Relaxed structures: In0.375Ga0.625N/In0.375Al0.625N on In0.375Ga0.625N(10−10)

Each layer is strained to the substrate's lattice, and an alloy is one quasirandom cell.

Bulk In0.375Al0.625N, strained in its (10-10) plane (10 Al, 6 In and 16 N atoms), relaxed in r2SCAN+rVV10:
32
Lattice="10.762 0 0 0 6.634 0 0 -3.317 5.5735" pbc="T T T"
Al 4.077 1.649 0.908
N 6.034 1.658 0.924
In 9.362 1.688 0.949
N 0.784 1.811 0.881
N 0.842 4.817 0.887
Al 4.042 4.988 0.927
In 9.438 4.931 0.97
N 5.96 4.986 1.055
N 3.534 0.012 1.692
In 1.402 0.007 1.844
Al 1.492 3.306 1.841
N 3.434 3.308 1.833
Al 6.665 -0.023 1.858
Al 6.554 3.344 1.867
N 8.431 3.322 1.878
N 8.618 -0.015 1.977
N 6.154 -0.124 3.662
In 4.044 -0.015 3.749
Al 9.381 -0.032 3.721
N 0.917 3.316 3.719
Al 3.973 3.34 3.733
In 9.491 3.35 3.705
N 5.909 3.463 3.677
N 0.637 -0.026 3.863
N 8.841 1.537 4.541
Al 6.675 -1.655 4.621
N 8.599 -1.545 4.551
In 6.711 1.69 4.616
N 3.306 -1.775 4.718
Al 1.394 -1.65 4.661
Al 1.394 1.634 4.651
N 3.334 1.778 4.701

A superlattice of the two layers (20 Al, 20 Ga, 24 In and 64 N atoms), relaxed in r2SCAN:
128
Lattice="10.762 0 0 0 6.634 0 0 0 22.641" pbc="T T T"
Ga 4.077 1.643 0.927
N 6.073 1.654 0.9
N 0.762 1.764 0.872
N 0.823 4.861 0.883
In 9.363 1.685 0.96
In 9.439 4.936 0.995
Ga 4.03 4.99 0.95
N 5.991 4.985 1.054
N 3.494 0.014 1.803
In 1.375 0.009 1.907
Ga 1.465 3.301 1.878
N 3.436 3.304 1.896
Ga 6.592 3.329 1.919
N 8.517 3.318 1.948
Ga 6.689 6.622 1.916
N 8.672 6.624 2.023
N 0.874 3.313 3.803
Ga 3.987 3.334 3.837
In 9.481 3.334 3.81
N 5.952 3.422 3.782
N 6.139 6.546 3.771
In 4.035 6.617 3.844
Ga 9.398 6.612 3.838
N 0.657 6.615 3.934
N 8.819 1.568 4.722
N 8.647 5.054 4.718
Ga 1.389 1.64 4.794
N 3.361 1.748 4.846
In 6.703 1.682 4.779
Ga 1.386 4.978 4.803
Ga 6.694 4.977 4.756
N 3.335 4.883 4.86
N 0.808 1.537 6.658
In 9.429 1.622 6.722
Ga 4.045 1.667 6.708
Ga 4.084 4.967 6.687
N 6.068 4.971 6.686
In 9.363 4.997 6.699
N 0.754 5.091 6.651
N 6.002 1.669 6.799
N 3.493 3.329 7.548
Ga 1.474 6.622 7.643
Ga 6.6 0.018 7.677
N 8.521 0.001 7.682
In 1.376 3.325 7.656
Ga 6.697 3.301 7.673
N 3.441 6.624 7.66
N 8.675 3.305 7.767
In 9.486 0.022 9.544
N 5.954 0.11 9.537
N 6.138 3.227 9.524
N 0.884 0 9.57
Ga 3.988 0.02 9.606
In 4.033 3.304 9.591
Ga 9.398 3.294 9.58
N 0.661 3.3 9.683
Ga 6.682 1.664 10.525
N 8.642 1.736 10.456
N 8.819 4.89 10.45
Ga 1.399 4.953 10.548
In 6.699 4.999 10.529
N 3.356 1.577 10.641
Ga 1.398 1.673 10.558
N 3.38 5.062 10.626
Al 4.076 1.656 12.413
In 9.354 1.683 12.437
N 0.766 1.819 12.413
N 0.816 4.815 12.415
In 9.419 4.938 12.45
Al 4.049 4.985 12.427
N 6.02 1.659 12.463
N 5.963 4.988 12.551
N 3.525 0.012 13.18
In 1.394 0.008 13.346
N 3.429 3.313 13.334
Al 1.489 3.31 13.351
Al 6.553 3.349 13.371
N 8.427 3.322 13.362
Al 6.665 6.609 13.363
N 8.611 6.62 13.477
N 0.911 3.318 15.223
Al 3.968 3.343 15.231
In 9.485 3.348 15.191
N 5.904 3.466 15.178
N 6.145 6.508 15.163
In 4.036 6.62 15.24
Al 9.375 6.602 15.218
N 0.631 6.61 15.366
N 8.834 1.539 16.039
N 8.593 5.087 16.046
In 6.704 1.69 16.113
Al 6.67 4.98 16.121
Al 1.388 1.636 16.151
N 3.328 1.779 16.194
N 3.299 4.861 16.212
Al 1.387 4.985 16.16
N 0.834 1.503 17.959
In 9.43 1.617 18.043
Al 4.035 1.672 17.992
Al 4.068 4.966 17.973
N 6.026 4.976 17.995
In 9.355 5.004 18.018
N 0.777 5.127 17.953
N 5.953 1.669 18.126
N 3.526 3.33 18.755
Al 6.546 0.026 18.934
N 8.423 0.004 18.949
In 1.395 3.325 18.919
Al 6.656 3.295 18.928
Al 1.481 6.624 18.908
N 3.425 6.627 18.893
N 8.609 3.304 19.055
N 5.901 0.146 20.745
N 6.144 3.192 20.732
Al 3.967 0.024 20.785
In 9.478 0.027 20.778
In 4.035 3.3 20.814
Al 9.374 3.287 20.799
N 0.898 6.632 20.778
N 0.625 3.292 20.939
N 8.596 1.772 21.628
N 8.833 4.851 21.631
N 3.276 1.535 21.749
Al 1.373 1.659 21.726
Al 6.681 1.66 21.675
Al 1.374 4.959 21.718
In 6.706 5.007 21.682
N 3.306 5.101 21.732
